Relaxed structures from a DFT study of the aqueous oxidation of the Si-Si bond of Si(SiH3)2(OH)-SiH3 (a cluster model of silicon) by H2O2; 2 further explicit waters

They can include metastable forms and fragments. Learned potentials proposed many of the starting structures.

The reactants' complex (16 H, 5 O and 4 Si atoms, singlet), relaxed in B3LYP-D4 in a continuum of water:
25
pbc="F F F"
O 0.547 -0.971 0.704
Si -1.043 -0.724 0.227
Si -1.191 0.948 -1.427
Si -2.246 -0.07 2.135
Si -1.962 -2.711 -0.641
O 1.25 2.058 1.513
O 1.801 0.907 2.186
O 2.315 -0.819 -1.262
O 2.617 1.912 -0.868
H 1.23 -1.007 -0.028
H -0.347 0.603 -2.603
H -0.761 2.276 -0.917
H -2.604 1.053 -1.881
H -2.15 -1.102 3.202
H -1.741 1.218 2.677
H -3.677 0.097 1.766
H -1.211 -3.163 -1.843
H -3.38 -2.482 -1.032
H -1.923 -3.804 0.369
H 1.755 2.075 0.66
H 1.327 0.157 1.736
H 2.517 0.142 -1.185
H 3.155 -1.273 -1.094
H 2.194 2.434 -1.57
H 3.528 2.244 -0.825

The products' complex (16 H, 5 O and 4 Si atoms, singlet), relaxed in B3LYP-D4 in a continuum of water:
25
pbc="F F F"
O -0.834 0.866 -0.572
Si 0.68 1.18 0.025
Si 0.504 3.148 1.293
Si 2.238 1.238 -1.743
Si 1.088 -1.625 1.441
O -1.037 -1.127 -2.309
O 1.146 -0.026 1.054
O -2.689 -0.424 1.071
O -2.339 -2.676 -0.475
H -0.907 0.157 -1.279
H 1.802 3.453 1.952
H 0.133 4.299 0.427
H -0.536 2.988 2.346
H 2.242 -0.067 -2.459
H 1.899 2.31 -2.717
H 3.608 1.492 -1.222
H 2.347 -1.977 2.137
H -0.064 -1.882 2.338
H 0.947 -2.445 0.213
H -0.157 -1.484 -2.506
H -1.459 -1.788 -1.702
H -2.05 0.132 0.571
H -2.317 -0.489 1.964
H -1.764 -3.309 -0.02
H -2.479 -1.941 0.172

An intermediate (16 H, 5 O and 4 Si atoms, singlet), relaxed in B3LYP-D4 in a continuum of water:
25
pbc="F F F"
O 0.472 1.377 0.226
Si 0.011 -0.261 0.647
Si 1.109 -1.299 2.452
Si -1.863 0.563 2.04
Si -1.505 -1.576 -0.611
O 2.593 -0.169 -0.422
O 1.27 -0.768 -0.625
O 0.876 -0.039 -3.133
O 0.241 2.15 -2.194
H 0.219 2.071 0.854
H 1.577 -0.287 3.445
H 0.14 -2.173 3.172
H 2.288 -2.141 2.103
H -2.423 -0.475 2.961
H -1.514 1.722 2.929
H -3.042 1.049 1.25
H -0.953 -2.664 -1.468
H -2.474 -2.204 0.333
H -2.296 -0.681 -1.504
H 2.366 0.776 -0.314
H 0.301 1.903 -1.191
H 0.509 1.238 -2.709
H 1.07 -0.443 -2.234
H -0.69 2.355 -2.394
H 1.718 -0.024 -3.615
